Relaxed surfaces of Nb9C6Se6Cs (P-31m)

Miller indices refer to the conventional cell with roughly a = 5.6 Å, c = 14.8 Å. A slab's termination, or an adsorbate's site, needn't be the most stable one. Unless it was free, the lattice is the bulk crystal's, which may come from another functional.

A (0001) slab (12 C, 2 Cs, 18 Nb and 12 Se atoms), relaxed in r2SCAN:
44
Lattice="5.6283 0 0 0 9.7484 0 0 0 31.1983" pbc="T T F"
Cs 0.025 0 8.539
Se 3.722 0 11.288
Se 0.945 1.652 11.297
Se 3.754 3.255 11.268
Se 0.942 4.874 11.272
Se 3.754 6.493 11.268
Se 0.945 8.096 11.297
Nb 1.87 0 13.101
Nb 4.683 1.636 13.092
Nb 1.882 3.265 13.092
Nb 4.689 4.874 13.083
Nb 1.882 6.484 13.092
Nb 4.683 8.113 13.092
C 3.742 0 14.311
C 0.933 1.626 14.314
C 3.757 3.248 14.317
C 0.941 4.874 14.32
C 3.757 6.501 14.317
C 0.933 8.123 14.314
Nb 5.615 0 15.597
Nb 2.809 1.624 15.604
Nb 0.006 3.25 15.594
Nb 2.828 4.874 15.602
Nb 0.006 6.499 15.594
Nb 2.809 8.124 15.604
C 1.873 0 16.879
C 4.686 1.627 16.882
C 1.881 3.248 16.884
C 4.7 4.874 16.887
C 1.881 6.5 16.884
C 4.686 8.122 16.882
Nb 3.753 0 18.116
Nb 0.932 1.609 18.106
Nb 3.759 3.238 18.106
Nb 0.944 4.874 18.097
Nb 3.759 6.51 18.106
Nb 0.932 8.139 18.106
Se 1.873 0 19.926
Se 4.688 1.619 19.931
Se 1.869 3.222 19.901
Se 4.721 4.874 19.911
Se 1.869 6.526 19.901
Se 4.688 8.13 19.931
Cs 2.789 4.874 22.659

A (0001) slab (6 C, 1 Cs, 9 Nb and 6 Se atoms), relaxed in r2SCAN with the first 9 atoms held:
22
Lattice="5.6283 0 0 -2.8141 4.8742 0 0 0 28.1077" pbc="T T F"
Nb 0 0 12.509
Nb 2.814 1.625 12.509
Nb 0 3.249 12.509
C 1.88 0 13.79
C -0.94 1.628 13.79
C 1.874 3.246 13.79
Nb 3.757 0 15.021
Nb 0.936 1.621 15.021
Nb -1.878 3.254 15.021
Se 3.752 0 8.195
Se 0.938 1.625 8.195
Se -1.876 3.249 8.195
Nb 1.875 0 10.01
Nb -0.937 1.624 10.01
Nb 1.877 3.251 10.01
C 3.752 0 11.234
C 0.938 1.625 11.234
C -1.876 3.249 11.234
Se 1.898 0 16.829
Se -0.949 1.643 16.829
Se 1.865 3.231 16.829
Cs 0 0 19.641
